Relaxed surfaces of PInS2Se2 (P1)

Miller indices refer to the conventional cell with roughly a = 5.7 Å, b = 5.7 Å, c = 6.2 Å, alpha = 118.1°, beta = 118.1°, gamma = 90.0°. A slab's termination, or an adsorbate's site, needn't be the most stable one. Unless it was free, the lattice is the bulk crystal's, which may come from another functional.

A (-111) slab (5 In, 5 P, 10 S and 10 Se atoms), relaxed in r2SCAN+rVV10 with the first 12 atoms held:
30
Lattice="6.1163 0 0 0.1519 7.9843 0 0 0 29.585" pbc="T T F"
Se 5.984 1.736 13.253
Se 3.029 4.204 13.291
S 0.173 6.146 13.632
S 3.418 7.745 13.6
In 2.246 1.933 14.24
P 5.371 7.878 14.182
Se 5.569 0.17 16.332
Se 2.559 5.686 16.294
S 5.958 3.71 16.642
S 2.713 2.112 16.674
P 1.794 3.843 17.223
In 4.937 5.883 17.281
S 0.787 6.311 7.077
Se 0.394 1.918 7.17
S 3.946 7.639 7.412
P 5.963 7.841 7.791
In 2.389 1.257 8.664
Se 0.139 0.212 10.037
Se 3.433 5.694 10.094
S 3.637 2.194 10.576
S 0.699 3.732 10.564
P 2.652 3.911 11.129
In 5.805 5.931 11.171
Se 5.102 1.702 18.902
Se 2.178 4.021 19.428
S 5.598 6.217 19.709
P 4.637 0.05 20.279
In 1.202 1.719 20.26
S 2.783 7.656 20.379
Se 5.668 0.671 22.148

A (1-11) slab (5 In, 5 P, 10 S and 10 Se atoms), relaxed in r2SCAN+rVV10 with the first 12 atoms held:
30
Lattice="6.1473 0 0 0.1319 7.9846 0 0 0 29.3189" pbc="T T F"
P 4.472 4.123 12.208
In 1.315 2.172 12.263
Se 5.527 5.963 12.798
Se 2.398 4.44 12.859
S 5.124 2.398 13.071
S 2.065 0.006 13.222
P 1.773 0.181 15.234
In 4.895 6.215 15.288
Se 2.827 2.021 15.824
Se 5.846 0.498 15.885
S 2.556 6.441 16.097
S 5.645 4.049 16.248
S 2.232 7.171 7.502
Se 5.186 0.39 9.142
P 1.316 7.842 9.19
In 3.876 6.253 9.389
Se 2.047 1.854 9.743
S 4.768 4.021 10.153
S 1.704 6.421 10.601
P 5.348 4.215 18.274
In 2.234 2.255 18.356
Se 0.33 6.02 18.929
Se 3.284 4.543 18.964
S 6.005 2.494 19.141
S 2.757 0.13 19.547
In 5.09 7.039 20.834
P 2.351 0.421 21.659
Se 0.203 0.788 22.109
S 3.106 6.499 22.224
Se 3.37 2.081 22.439

A (110) slab (5 In, 5 P, 10 S and 10 Se atoms), relaxed in r2SCAN+rVV10 with the first 12 atoms held:
30
Lattice="6.1902 0 0 -0.0212 8.0232 0 0 0 29.2662" pbc="T T F"
S 0.556 0.153 13.125
Se 3.744 5.804 13.151
S 3.489 2.236 13.513
Se 0.327 3.731 13.493
P 4.418 3.95 14.116
In 1.344 6.03 14.081
Se 1.109 1.778 16.141
S 4.09 4.15 16.115
S 0.832 6.233 16.504
Se 3.861 7.728 16.484
In 4.9 2.004 17.072
P 1.762 7.947 17.107
S 2.876 2.343 7.071
Se 3.197 5.934 7.128
Se 5.986 3.581 7.347
P 3.825 3.873 7.792
In 1.2 5.313 8.632
S 3.42 4.203 9.877
Se 0.215 1.733 10.049
S 6.122 6.239 10.522
Se 2.996 7.757 10.49
In 4.009 2.063 11.056
P 0.897 7.961 11.125
Se 4.644 5.642 19.095
S 1.372 7.978 19.12
In 2.135 5.626 19.439
S 4.242 2.109 19.459
Se 1.074 3.441 19.991
P 5.037 3.811 20.362
S 4.466 3.931 22.192

A (-111) slab (7 In, 7 P, 14 S and 14 Se atoms), relaxed in r2SCAN+rVV10 with the first 12 atoms held:
42
Lattice="6.1163 0 0 0.1519 7.9843 0 0 0 35.6677" pbc="T T F"
Se 5.569 0.17 16.332
Se 2.559 5.686 16.294
S 5.958 3.71 16.642
S 2.713 2.112 16.674
P 1.794 3.843 17.223
In 4.937 5.883 17.281
Se 5.099 1.651 19.335
Se 2.144 4.119 19.374
S 5.405 6.061 19.715
S 2.533 7.66 19.683
In 1.361 1.848 20.322
P 4.486 7.793 20.264
S 0.736 6.356 7.015
Se 0.342 1.964 7.108
S 3.895 7.684 7.349
P 5.912 7.886 7.729
In 2.34 1.304 8.599
Se 0.088 0.257 9.973
Se 3.375 5.727 10.026
S 3.582 2.225 10.522
S 0.645 3.767 10.539
P 2.606 3.946 11.078
In 5.745 5.979 11.099
Se 5.97 1.756 13.218
Se 3.029 4.243 13.226
S 0.16 6.165 13.551
S 3.396 7.76 13.59
In 2.239 1.975 14.215
P 5.361 7.89 14.158
Se 4.672 0.184 22.416
S 1.85 2.117 22.813
Se 1.765 5.753 22.777
S 5.144 3.8 22.92
P 0.983 3.827 23.522
In 4.199 5.984 23.707
Se 4.311 1.599 25.059
Se 1.392 3.928 25.723
S 4.845 6.229 26.109
In 0.375 1.668 26.499
P 3.819 0.066 26.567
S 1.977 7.618 26.664
Se 4.794 0.823 28.412

A (1-11) slab (7 In, 7 P, 14 S and 14 Se atoms), relaxed in r2SCAN+rVV10 with the first 12 atoms held:
42
Lattice="6.1473 0 0 0.1319 7.9846 0 0 0 35.3707" pbc="T T F"
P 1.773 0.181 15.234
In 4.895 6.215 15.288
Se 2.827 2.021 15.824
Se 5.846 0.498 15.885
S 2.556 6.441 16.097
S 5.645 4.049 16.248
In 2.196 2.273 18.314
P 5.353 4.225 18.26
Se 0.26 6.064 18.849
Se 3.279 4.542 18.911
S 6.004 2.5 19.123
S 2.945 0.108 19.273
S 2.277 6.925 7.373
Se 5.284 0.332 8.968
P 1.396 7.722 9.028
In 3.953 6.218 9.274
Se 2.195 1.743 9.436
S 4.86 4.013 9.967
S 1.806 6.423 10.547
In 1.494 1.994 11.929
P 4.566 4.041 12.023
S 5.246 2.239 12.69
Se 2.504 4.233 12.77
Se 5.56 5.88 12.76
S 2.213 7.903 13.227
P 2.645 0.265 21.305
In 5.772 6.292 21.361
Se 0.559 0.593 21.946
Se 3.702 2.098 21.964
S 3.416 6.514 22.17
S 0.372 4.13 22.361
P 6.182 4.293 24.377
In 3.055 2.325 24.482
Se 4.109 4.626 25.04
Se 1.16 6.096 25.043
S 0.675 2.567 25.252
S 3.585 0.2 25.667
In 5.922 7.107 26.953
P 3.182 0.486 27.778
Se 1.035 0.855 28.23
S 3.938 6.563 28.341
Se 4.2 2.147 28.559
